Relaxed structures from a DFT study of Mo substituting for Al at the Σ5 (310)[001] symmetric tilt grain boundary in CsCl-type RhAl

They can include metastable forms and reference structures, such as a clean host or a free molecule. Learned potentials proposed many of the starting structures, and made any amorphous part.

A periodic cell (Al77MoRh78), relaxed in r2SCAN with the first 24 atoms held:
156
Lattice="8.9356 0 0 0 9.419 0 0 0 25.4271" pbc="T T T"
Rh 0 4.357 0
Rh 2.979 4.357 0
Rh 5.957 4.357 0
Al 1.489 8.92 0
Al 4.468 8.92 0
Al 7.446 8.92 0
Rh 0 1.324 1.293
Rh 2.979 1.324 1.293
Rh 5.957 1.324 1.293
Al 1.489 6.071 1.302
Al 4.468 6.071 1.302
Al 7.446 6.071 1.302
Al 1.489 3.238 1.938
Al 4.468 3.238 1.938
Al 7.446 3.238 1.938
Al 1.489 3.238 23.49
Al 4.468 3.238 23.49
Al 7.446 3.238 23.49
Rh 0 1.324 24.134
Rh 2.979 1.324 24.134
Rh 5.957 1.324 24.134
Al 1.489 6.071 24.125
Al 4.468 6.071 24.125
Al 7.446 6.071 24.125
Rh 0 7.962 2.078
Rh 2.978 7.962 2.078
Rh 5.957 7.961 2.078
Al 1.489 0.446 3.056
Al 4.468 0.446 3.056
Al 7.445 0.446 3.056
Rh 2.978 5.104 3.057
Rh 5.956 5.105 3.058
Rh 8.934 5.104 3.057
Rh 0 2.351 4.02
Rh 2.978 2.351 4.02
Rh 5.957 2.353 4.018
Al 1.489 7.057 3.969
Al 4.468 7.058 3.969
Al 7.445 7.058 3.969
Al 1.489 4.205 4.944
Al 4.466 4.205 4.946
Al 7.446 4.205 4.946
Rh -0.001 8.934 4.954
Rh 2.978 8.934 4.954
Rh 5.957 8.934 4.955
Al 1.489 1.414 5.872
Al 4.469 1.416 5.869
Al 7.444 1.416 5.869
Rh -0.001 6.11 5.859
Rh 2.978 6.11 5.859
Rh 5.957 6.11 5.861
Rh 0.001 3.305 6.847
Rh 2.976 3.304 6.847
Rh 5.956 3.305 6.846
Al 1.489 7.995 6.837
Al 4.466 7.993 6.837
Al 7.447 7.993 6.837
Rh 8.929 0.481 7.749
Rh 2.984 0.481 7.75
Rh 5.956 0.476 7.753
Al 1.488 5.207 7.766
Al 4.464 5.203 7.771
Al 7.448 5.204 7.771
Al 1.488 2.36 8.732
Al 4.481 2.368 8.724
Al 7.431 2.368 8.724
Rh 2.979 7.053 8.694
Rh 5.956 7.056 8.692
Rh 8.933 7.053 8.694
Al 1.488 8.947 9.63
Al 4.475 8.953 9.648
Al 7.437 8.953 9.648
Rh 0.013 4.297 9.663
Rh 2.964 4.297 9.663
Rh 5.956 4.31 9.662
Rh 2.992 1.416 10.579
Rh 8.92 1.416 10.578
Rh 5.956 1.454 10.629
Al 1.488 6.168 10.792
Al 4.462 6.173 10.786
Al 7.45 6.172 10.786
Al 4.452 3.34 11.408
Al 7.46 3.34 11.408
Rh 0.013 8.116 11.416
Rh 2.963 8.117 11.416
Rh 5.956 8.089 11.421
Al 1.488 3.274 11.466
Al 4.445 0.489 12.715
Al 7.471 0.49 12.715
Mo 1.49 0.759 12.712
Rh 5.957 5.033 12.717
Rh 2.994 5.099 12.716
Rh 8.921 5.1 12.717
Al 1.491 3.273 13.964
Al 4.455 3.338 14.022
Al 7.464 3.339 14.022
Rh 0.017 8.114 14.011
Rh 2.967 8.113 14.012
Rh 5.96 8.087 14.006
Al 1.491 6.167 14.64
Al 4.465 6.172 14.645
Al 7.454 6.172 14.646
Rh 2.996 1.414 14.848
Rh 8.924 1.414 14.85
Rh 5.961 1.453 14.8
Rh 0.015 4.295 15.766
Rh 2.967 4.294 15.767
Rh 5.959 4.308 15.766
Al 1.491 8.945 15.798
Al 7.441 8.95 15.779
Al 4.478 8.95 15.779
Al 1.491 2.358 16.697
Al 4.483 2.366 16.704
Al 7.435 2.366 16.705
Rh 0.001 7.053 16.735
Rh 2.982 7.053 16.735
Rh 5.959 7.056 16.736
Rh 2.986 0.481 17.678
Rh 5.959 0.475 17.674
Rh 8.931 0.48 17.678
Al 1.49 5.207 17.663
Al 4.467 5.203 17.658
Al 7.451 5.203 17.657
Rh 0.003 3.304 18.581
Rh 2.978 3.304 18.581
Rh 5.959 3.304 18.582
Al 1.491 7.994 18.591
Al 4.468 7.992 18.591
Al 7.449 7.992 18.591
Al 1.49 1.413 19.556
Al 4.47 1.415 19.559
Al 7.446 1.415 19.56
Rh 0.001 6.11 19.569
Rh 2.979 6.109 19.569
Rh 5.958 6.11 19.568
Al 1.49 4.204 20.485
Al 4.468 4.204 20.483
Al 7.448 4.204 20.483
Rh 0.001 8.932 20.474
Rh 2.979 8.932 20.473
Rh 5.958 8.933 20.473
Rh 0 2.35 21.407
Rh 2.978 2.35 21.407
Rh 5.957 2.352 21.41
Al 1.49 7.056 21.459
Al 4.469 7.057 21.458
Al 7.446 7.057 21.458
Al 1.49 0.446 22.371
Al 4.469 0.446 22.371
Al 7.446 0.446 22.371
Rh 0 5.103 22.371
Rh 2.979 5.104 22.371
Rh 5.957 5.105 22.37
Rh 0 7.962 23.349
Rh 2.978 7.962 23.349
Rh 5.957 7.961 23.349

A periodic cell (Al77MoRh78), relaxed in r2SCAN with the first 24 atoms held:
156
Lattice="8.9356 0 0 0 9.419 0 0 0 25.4271" pbc="T T T"
Rh 0 4.357 0
Rh 2.979 4.357 0
Rh 5.957 4.357 0
Al 1.489 8.92 0
Al 4.468 8.92 0
Al 7.446 8.92 0
Rh 0 1.324 1.293
Rh 2.979 1.324 1.293
Rh 5.957 1.324 1.293
Al 1.489 6.071 1.302
Al 4.468 6.071 1.302
Al 7.446 6.071 1.302
Al 1.489 3.238 1.938
Al 4.468 3.238 1.938
Al 7.446 3.238 1.938
Al 1.489 3.238 23.49
Al 4.468 3.238 23.49
Al 7.446 3.238 23.49
Rh 0 1.324 24.134
Rh 2.979 1.324 24.134
Rh 5.957 1.324 24.134
Al 1.489 6.071 24.125
Al 4.468 6.071 24.125
Al 7.446 6.071 24.125
Rh 0.001 7.962 2.074
Rh 2.978 7.962 2.075
Rh 5.957 7.962 2.072
Al 1.489 0.448 3.051
Al 4.467 0.447 3.053
Al 7.447 0.447 3.052
Rh 0 5.106 3.055
Rh 2.978 5.106 3.055
Rh 5.957 5.106 3.055
Rh 0 2.354 4.013
Rh 2.978 2.354 4.013
Rh 5.957 2.356 4.014
Al 1.489 7.06 3.966
Al 4.467 7.062 3.963
Al 7.447 7.062 3.963
Al 1.489 4.208 4.945
Al 4.465 4.206 4.942
Al 7.448 4.206 4.942
Rh 0.001 8.939 4.949
Rh 2.976 8.939 4.949
Rh 5.957 8.939 4.946
Al 1.488 1.424 5.865
Al 4.468 1.424 5.862
Al 7.445 1.424 5.861
Rh 2.98 6.119 5.856
Rh 5.956 6.114 5.851
Rh 8.933 6.119 5.857
Rh 2.98 3.302 6.84
Rh 5.956 3.307 6.844
Rh 8.933 3.302 6.839
Al 1.488 8.001 6.833
Al 4.473 8.006 6.822
Al 7.44 8.007 6.822
Rh 2.981 0.487 7.746
Rh 5.956 0.491 7.747
Rh 8.932 0.488 7.746
Al 1.488 5.216 7.758
Al 4.468 5.212 7.755
Al 7.444 5.211 7.755
Al 1.488 2.366 8.738
Al 4.47 2.36 8.741
Al 7.442 2.359 8.741
Rh 2.985 7.071 8.696
Rh 5.956 7.07 8.678
Rh 8.927 7.071 8.697
Rh 2.982 4.313 9.634
Rh 5.956 4.311 9.65
Rh 8.931 4.312 9.633
Al 1.488 9.008 9.619
Al 4.482 8.99 9.64
Al 7.431 8.989 9.64
Rh 2.983 1.464 10.642
Rh 5.956 1.466 10.646
Rh 8.929 1.462 10.642
Mo 1.489 6.243 10.828
Al 4.478 6.165 10.795
Al 7.434 6.164 10.795
Al 1.487 3.355 11.416
Al 4.46 3.359 11.421
Al 7.451 3.359 11.422
Rh 0.01 8.108 11.416
Rh 2.967 8.111 11.414
Rh 5.956 8.102 11.409
Al 1.489 0.519 12.743
Al 4.484 0.514 12.745
Al 7.431 0.515 12.744
Rh 5.957 5.044 12.75
Rh 0.03 5.049 12.794
Rh 2.949 5.048 12.793
Al 1.491 3.327 14.041
Al 4.475 3.326 14.039
Al 7.443 3.326 14.039
Rh 2.989 8.081 14.007
Rh 5.959 8.076 14.019
Rh 8.927 8.081 14.008
Al 1.49 6.173 14.69
Al 4.47 6.167 14.681
Al 7.447 6.166 14.682
Rh 0.001 1.442 14.812
Rh 2.982 1.442 14.812
Rh 5.959 1.441 14.816
Rh 2.986 4.294 15.801
Rh 5.958 4.299 15.797
Rh 8.931 4.294 15.801
Al 1.491 8.955 15.769
Al 4.47 8.955 15.781
Al 7.447 8.956 15.782
Al 1.49 2.348 16.702
Al 4.468 2.346 16.704
Al 7.448 2.347 16.704
Rh 0.002 7.057 16.746
Rh 2.98 7.056 16.746
Rh 5.959 7.054 16.752
Rh 0.003 0.47 17.68
Rh 2.978 0.47 17.68
Rh 5.958 0.471 17.681
Al 1.49 5.201 17.677
Al 4.468 5.203 17.679
Al 7.448 5.203 17.679
Rh 0.001 3.295 18.589
Rh 2.98 3.294 18.589
Rh 5.958 3.296 18.587
Al 1.49 7.991 18.599
Al 4.468 7.991 18.6
Al 7.448 7.991 18.6
Al 1.49 1.411 19.562
Al 4.468 1.41 19.562
Al 7.447 1.41 19.562
Rh 0.001 6.107 19.578
Rh 2.979 6.107 19.578
Rh 5.957 6.106 19.58
Al 1.49 4.198 20.487
Al 4.468 4.199 20.487
Al 7.447 4.199 20.487
Rh 0.001 8.93 20.48
Rh 2.979 8.93 20.48
Rh 5.957 8.93 20.48
Rh -0.001 2.348 21.412
Rh 2.978 2.348 21.412
Rh 5.957 2.348 21.411
Al 1.489 7.056 21.464
Al 4.468 7.056 21.464
Al 7.447 7.056 21.464
Al 1.489 0.445 22.375
Al 4.468 0.445 22.375
Al 7.447 0.445 22.375
Rh 0 5.103 22.374
Rh 2.978 5.102 22.374
Rh 5.957 5.102 22.375
Rh 2.977 7.961 23.353
Rh 5.956 7.961 23.354
Rh 8.935 7.961 23.353

A periodic cell (Al77MoRh78), relaxed in r2SCAN with the first 24 atoms held:
156
Lattice="8.9356 0 0 0 9.419 0 0 0 25.4271" pbc="T T T"
Rh 0 4.357 0
Rh 2.979 4.357 0
Rh 5.957 4.357 0
Al 1.489 8.92 0
Al 4.468 8.92 0
Al 7.446 8.92 0
Rh 0 1.324 1.293
Rh 2.979 1.324 1.293
Rh 5.957 1.324 1.293
Al 1.489 6.071 1.302
Al 4.468 6.071 1.302
Al 7.446 6.071 1.302
Al 1.489 3.238 1.938
Al 4.468 3.238 1.938
Al 7.446 3.238 1.938
Al 1.489 3.238 23.49
Al 4.468 3.238 23.49
Al 7.446 3.238 23.49
Rh 0 1.324 24.134
Rh 2.979 1.324 24.134
Rh 5.957 1.324 24.134
Al 1.489 6.071 24.125
Al 4.468 6.071 24.125
Al 7.446 6.071 24.125
Rh 0 7.96 2.076
Rh 2.978 7.96 2.076
Rh 5.957 7.959 2.077
Al 1.489 0.44 3.052
Al 4.468 0.441 3.052
Al 7.446 0.441 3.051
Rh 0 5.1 3.058
Rh 2.978 5.1 3.058
Rh 5.957 5.101 3.055
Rh 0.003 2.346 4.018
Rh 2.975 2.345 4.018
Rh 5.957 2.345 4.013
Al 1.489 7.052 3.968
Al 4.465 7.052 3.964
Al 7.449 7.052 3.964
Al 1.489 4.199 4.945
Al 4.467 4.196 4.941
Al 7.446 4.196 4.941
Rh 0 8.928 4.954
Rh 2.978 8.927 4.954
Rh 5.957 8.925 4.95
Al 1.488 1.404 5.87
Al 4.468 1.409 5.858
Al 7.445 1.409 5.859
Rh 2.978 6.104 5.864
Rh 5.956 6.103 5.851
Rh 8.935 6.104 5.864
Rh 0.001 3.286 6.845
Rh 2.976 3.286 6.845
Rh 5.956 3.285 6.839
Al 1.488 7.99 6.845
Al 4.466 7.986 6.83
Al 7.447 7.986 6.831
Rh 5.956 0.471 7.744
Al 4.472 5.181 7.746
Al 7.44 5.181 7.746
Rh 2.983 0.471 7.763
Rh 8.93 0.471 7.763
Al 1.488 5.193 7.762
Al 1.488 2.346 8.747
Al 4.469 2.347 8.74
Al 7.443 2.346 8.74
Rh 2.987 7.047 8.71
Rh 5.956 7.038 8.675
Rh 8.926 7.046 8.711
Rh 2.982 4.294 9.649
Rh 5.957 4.288 9.635
Rh 8.93 4.294 9.649
Al 4.496 8.97 9.64
Al 7.416 8.969 9.64
Mo 1.489 8.925 9.788
Rh 5.956 1.457 10.642
Rh 2.989 1.454 10.666
Rh 8.923 1.452 10.666
Al 1.489 6.123 10.8
Al 4.498 6.128 10.764
Al 7.414 6.129 10.765
Al 1.488 3.352 11.426
Al 4.482 3.361 11.431
Al 7.43 3.36 11.431
Rh 3.045 8.039 11.445
Rh 8.867 8.04 11.446
Rh 5.955 8.073 11.408
Al 4.485 0.516 12.747
Al 7.43 0.516 12.747
Rh -0.001 5.06 12.732
Rh 2.979 5.058 12.732
Rh 5.957 5.066 12.736
Al 1.49 0.526 12.759
Al 1.491 3.363 14.037
Al 4.47 3.356 14.034
Al 7.448 3.357 14.034
Rh 0.014 8.113 14.018
Rh 2.968 8.113 14.018
Rh 5.959 8.104 14.009
Al 1.49 6.187 14.669
Al 4.466 6.192 14.658
Al 7.451 6.192 14.657
Rh 0.004 1.473 14.813
Rh 2.98 1.472 14.813
Rh 5.96 1.468 14.81
Rh 0 4.324 15.791
Rh 2.981 4.324 15.79
Rh 5.959 4.325 15.786
Al 1.491 8.988 15.798
Al 4.47 8.979 15.777
Al 7.448 8.979 15.778
Al 1.491 2.371 16.701
Al 4.47 2.37 16.699
Al 7.447 2.37 16.699
Rh 0.003 7.076 16.744
Rh 2.979 7.077 16.743
Rh 5.959 7.075 16.741
Rh 2.982 0.491 17.681
Rh 5.958 0.489 17.677
Rh 8.935 0.491 17.681
Al 1.49 5.223 17.675
Al 4.469 5.223 17.674
Al 7.447 5.223 17.674
Rh 0.001 3.312 18.585
Rh 2.98 3.312 18.585
Rh 5.958 3.313 18.583
Al 1.49 8.006 18.598
Al 4.469 8.006 18.595
Al 7.447 8.006 18.595
Al 1.49 1.424 19.561
Al 4.47 1.425 19.561
Al 7.446 1.425 19.561
Rh 0 6.12 19.576
Rh 2.979 6.12 19.576
Rh 5.957 6.121 19.575
Al 1.49 4.21 20.485
Al 4.468 4.211 20.485
Al 7.447 4.211 20.485
Rh 0 8.941 20.479
Rh 2.979 8.941 20.479
Rh 5.957 8.941 20.477
Rh 0 2.357 21.411
Rh 2.978 2.357 21.411
Rh 5.957 2.357 21.41
Al 1.49 7.064 21.463
Al 4.468 7.064 21.463
Al 7.447 7.064 21.463
Al 1.489 0.45 22.373
Al 4.468 0.45 22.373
Al 7.446 0.451 22.373
Rh 0 5.107 22.373
Rh 2.979 5.107 22.373
Rh 5.957 5.108 22.372
Rh -0.001 7.964 23.353
Rh 2.978 7.963 23.353
Rh 5.957 7.964 23.352

A periodic cell (Al77MoRh78), relaxed in r2SCAN with the first 24 atoms held:
156
Lattice="8.9356 0 0 0 9.419 0 0 0 25.4271" pbc="T T T"
Rh 0 4.357 0
Rh 2.979 4.357 0
Rh 5.957 4.357 0
Al 1.489 8.92 0
Al 4.468 8.92 0
Al 7.446 8.92 0
Rh 0 1.324 1.293
Rh 2.979 1.324 1.293
Rh 5.957 1.324 1.293
Al 1.489 6.071 1.302
Al 4.468 6.071 1.302
Al 7.446 6.071 1.302
Al 1.489 3.238 1.938
Al 4.468 3.238 1.938
Al 7.446 3.238 1.938
Al 1.489 3.238 23.49
Al 4.468 3.238 23.49
Al 7.446 3.238 23.49
Rh 0 1.324 24.134
Rh 2.979 1.324 24.134
Rh 5.957 1.324 24.134
Al 1.489 6.071 24.125
Al 4.468 6.071 24.125
Al 7.446 6.071 24.125
Rh 0 7.961 2.077
Rh 2.978 7.96 2.076
Rh 5.957 7.961 2.075
Al 1.489 0.445 3.053
Al 4.467 0.444 3.053
Al 7.446 0.445 3.053
Rh -0.001 5.102 3.055
Rh 2.978 5.102 3.054
Rh 5.957 5.101 3.054
Rh 0 2.347 4.016
Rh 2.978 2.347 4.017
Rh 5.957 2.348 4.017
Al 1.489 7.056 3.964
Al 4.469 7.056 3.964
Al 7.444 7.056 3.964
Al 1.489 4.197 4.941
Al 4.467 4.198 4.942
Al 7.446 4.198 4.942
Rh -0.001 8.931 4.953
Rh 2.978 8.931 4.952
Rh 5.957 8.932 4.951
Rh -0.001 6.108 5.85
Rh 2.978 6.108 5.849
Al 1.489 1.41 5.872
Al 4.466 1.411 5.869
Al 7.447 1.411 5.869
Rh 5.957 6.105 5.852
Rh 2.981 3.295 6.84
Rh 5.956 3.294 6.846
Rh 8.932 3.294 6.84
Al 1.489 7.994 6.83
Al 4.469 7.991 6.83
Al 7.444 7.99 6.83
Al 1.488 5.203 7.741
Rh 2.983 0.47 7.76
Rh 5.956 0.475 7.753
Rh 8.93 0.47 7.76
Al 4.469 5.199 7.753
Al 7.443 5.2 7.753
Al 1.488 2.345 8.726
Al 4.469 2.353 8.739
Al 7.444 2.352 8.739
Rh 2.978 7.052 8.678
Rh 5.955 7.05 8.683
Rh 8.933 7.052 8.679
Rh 0.03 4.299 9.632
Rh 2.947 4.299 9.633
Al 1.488 8.941 9.644
Al 4.482 8.945 9.645
Al 7.43 8.944 9.644
Rh 5.956 4.3 9.65
Rh 2.984 1.428 10.633
Rh 8.927 1.426 10.636
Rh 5.955 1.455 10.637
Al 1.488 6.171 10.758
Al 4.464 6.17 10.756
Al 7.449 6.169 10.756
Al 4.452 3.375 11.408
Al 7.46 3.374 11.408
Rh 2.982 8.085 11.415
Rh 5.956 8.083 11.422
Rh 8.929 8.084 11.415
Mo 1.488 3.256 11.582
Al 1.489 0.503 12.741
Al 4.476 0.492 12.72
Al 7.439 0.492 12.72
Rh 5.958 5.09 12.719
Rh 2.991 5.163 12.727
Rh 8.925 5.162 12.73
Al 4.46 3.382 14.019
Al 7.459 3.382 14.019
Rh 2.988 8.101 14.005
Rh 5.96 8.093 14.008
Rh 8.932 8.101 14.005
Al 1.492 3.375 14.069
Al 1.491 6.194 14.675
Al 4.472 6.19 14.689
Al 7.447 6.19 14.69
Rh 2.99 1.464 14.799
Rh 5.96 1.473 14.775
Rh 8.929 1.463 14.799
Rh 0 4.32 15.806
Rh 2.983 4.32 15.806
Rh 5.959 4.317 15.784
Al 1.492 8.976 15.768
Al 4.474 8.985 15.771
Al 7.446 8.985 15.771
Al 1.491 2.366 16.697
Al 4.472 2.364 16.688
Al 7.446 2.364 16.688
Rh 0.002 7.076 16.746
Rh 2.981 7.076 16.746
Rh 5.959 7.077 16.745
Rh 0.004 0.488 17.674
Rh 2.978 0.488 17.674
Rh 5.959 0.491 17.672
Al 1.491 5.221 17.683
Al 4.473 5.221 17.678
Al 7.445 5.221 17.678
Rh 0.001 3.307 18.59
Rh 2.982 3.307 18.59
Rh 5.959 3.31 18.583
Al 1.491 8.007 18.597
Al 4.469 8.008 18.595
Al 7.449 8.008 18.595
Al 1.49 1.424 19.56
Al 4.468 1.423 19.557
Al 7.448 1.423 19.557
Rh 0 6.12 19.578
Rh 2.98 6.12 19.578
Rh 5.958 6.121 19.577
Al 1.49 4.207 20.486
Al 4.469 4.208 20.485
Al 7.447 4.208 20.485
Rh 0.001 8.94 20.478
Rh 2.979 8.94 20.478
Rh 5.958 8.941 20.477
Rh -0.001 2.355 21.413
Rh 2.979 2.355 21.413
Rh 5.957 2.355 21.41
Al 1.49 7.063 21.464
Al 4.468 7.064 21.464
Al 7.447 7.064 21.464
Al 1.49 0.45 22.373
Al 4.468 0.45 22.372
Al 7.447 0.45 22.373
Rh 0 5.107 22.374
Rh 2.979 5.107 22.374
Rh 5.957 5.106 22.373
Rh 0 7.964 23.354
Rh 2.978 7.964 23.355
Rh 5.957 7.963 23.353

A slab (Al77MoRh78), relaxed in r2SCAN with the first 24 atoms held:
156
Lattice="8.9356 0 0 0 9.419 0 0 0 38.47" pbc="T T F"
Al 1.491 3.22 15.878
Al 4.47 3.22 15.878
Al 7.448 3.22 15.878
Rh 0.002 1.298 16.538
Rh 2.98 1.298 16.538
Rh 5.959 1.298 16.538
Al 1.491 6.065 16.52
Al 4.47 6.065 16.52
Al 7.448 6.065 16.52
Rh 0.002 4.334 17.822
Rh 2.98 4.334 17.822
Rh 5.959 4.334 17.822
Al 1.491 8.882 17.813
Al 4.47 8.882 17.813
Al 7.448 8.882 17.813
Rh 0.002 1.294 19.109
Rh 2.98 1.294 19.109
Rh 5.959 1.294 19.109
Al 1.491 6.041 19.126
Al 4.47 6.041 19.126
Al 7.448 6.041 19.126
Al 1.491 3.213 19.758
Al 4.47 3.213 19.758
Al 7.448 3.213 19.758
Al 1.492 3.246 6.349
Al 4.537 3.199 6.457
Al 7.38 3.198 6.457
Rh 3 1.394 7.274
Rh 5.958 1.365 7.332
Rh 8.918 1.393 7.274
Rh 2.998 4.273 8.136
Rh 8.921 4.272 8.134
Al 1.491 8.879 8.078
Al 4.475 8.863 8.074
Al 7.443 8.864 8.074
Rh 5.959 4.245 8.195
Mo 1.492 2.424 8.972
Al 4.495 2.378 9.117
Al 7.423 2.378 9.117
Rh 0.001 7.116 9.133
Rh 2.981 7.116 9.134
Rh 5.959 7.105 9.117
Al 1.491 5.243 9.986
Al 4.473 5.237 9.989
Al 7.446 5.237 9.988
Rh 2.984 0.49 10.058
Rh 5.959 0.477 10.078
Rh 8.934 0.49 10.058
Al 1.491 7.984 10.945
Al 4.482 7.971 10.942
Al 7.436 7.971 10.941
Rh 0.001 3.318 10.997
Rh 2.981 3.318 10.998
Rh 5.959 3.317 11.011
Al 1.491 1.412 11.923
Al 4.472 1.41 11.934
Al 7.446 1.41 11.934
Rh 0.002 6.091 11.977
Rh 2.981 6.091 11.978
Rh 5.959 6.094 11.98
Rh 0 8.922 12.848
Rh 2.982 8.922 12.847
Al 1.491 4.202 12.88
Al 4.475 4.206 12.886
Al 7.443 4.206 12.886
Rh 5.959 8.923 12.858
Rh 0.001 2.34 13.811
Rh 2.98 2.341 13.811
Rh 5.959 2.338 13.816
Al 4.471 7.049 13.836
Al 7.447 7.048 13.836
Al 1.491 7.051 13.834
Al 1.491 0.435 14.748
Al 4.468 0.435 14.752
Al 7.449 0.434 14.752
Rh 0.003 5.09 14.783
Rh 2.979 5.09 14.783
Rh 5.959 5.088 14.788
Rh 0.002 7.951 15.732
Rh 2.981 7.951 15.733
Rh 5.959 7.952 15.736
Rh 0.001 7.935 19.903
Rh 2.979 7.935 19.903
Rh 5.958 7.934 19.904
Al 1.491 0.422 20.874
Al 4.469 0.422 20.874
Al 7.448 0.422 20.874
Rh 0.001 5.08 20.887
Rh 2.98 5.08 20.887
Rh 5.958 5.079 20.887
Rh 0.001 2.324 21.838
Rh 2.98 2.324 21.838
Rh 5.958 2.323 21.838
Al 1.491 7.029 21.795
Al 4.469 7.029 21.795
Al 7.448 7.029 21.795
Al 1.491 4.176 22.773
Al 4.469 4.176 22.772
Al 7.448 4.176 22.773
Rh 0.002 8.911 22.782
Rh 2.98 8.911 22.782
Rh 5.959 8.91 22.781
Al 1.491 1.392 23.691
Al 4.469 1.391 23.691
Al 7.448 1.391 23.691
Rh 0.002 6.086 23.699
Rh 2.98 6.086 23.699
Rh 5.959 6.086 23.699
Al 1.491 7.978 24.65
Al 4.47 7.978 24.65
Al 7.448 7.978 24.65
Rh 0.002 3.263 24.663
Rh 2.98 3.263 24.663
Rh 5.959 3.263 24.662
Rh 0.002 0.461 25.597
Rh 2.98 0.461 25.597
Rh 5.959 0.461 25.596
Al 1.491 5.154 25.599
Al 4.469 5.154 25.599
Al 7.448 5.154 25.599
Rh 0.001 7.051 26.52
Rh 2.98 7.051 26.52
Rh 5.958 7.051 26.519
Al 1.491 2.332 26.577
Al 4.469 2.332 26.577
Al 7.448 2.332 26.577
Rh 0.002 4.206 27.452
Rh 2.98 4.206 27.452
Rh 5.959 4.206 27.452
Al 1.491 8.971 27.482
Al 4.469 8.971 27.482
Al 7.448 8.971 27.482
Al 1.49 6.106 28.412
Al 4.469 6.106 28.412
Al 7.447 6.106 28.412
Rh 0.002 1.45 28.514
Rh 2.981 1.45 28.514
Rh 5.959 1.45 28.513
Rh 0.002 8.021 29.275
Rh 2.98 8.021 29.275
Rh 5.959 8.021 29.275
Al 1.491 3.33 29.485
Al 4.469 3.33 29.485
Al 7.448 3.33 29.485
Rh 0.001 5.224 30.194
Rh 2.979 5.224 30.194
Rh 5.958 5.224 30.194
Al 1.491 0.414 30.345
Al 4.469 0.414 30.345
Al 7.448 0.414 30.345
Al 1.49 6.964 31.218
Al 4.469 6.964 31.218
Al 7.447 6.964 31.218
Rh 0.002 8.769 31.983
Rh 2.98 8.769 31.983
Rh 5.959 8.769 31.983
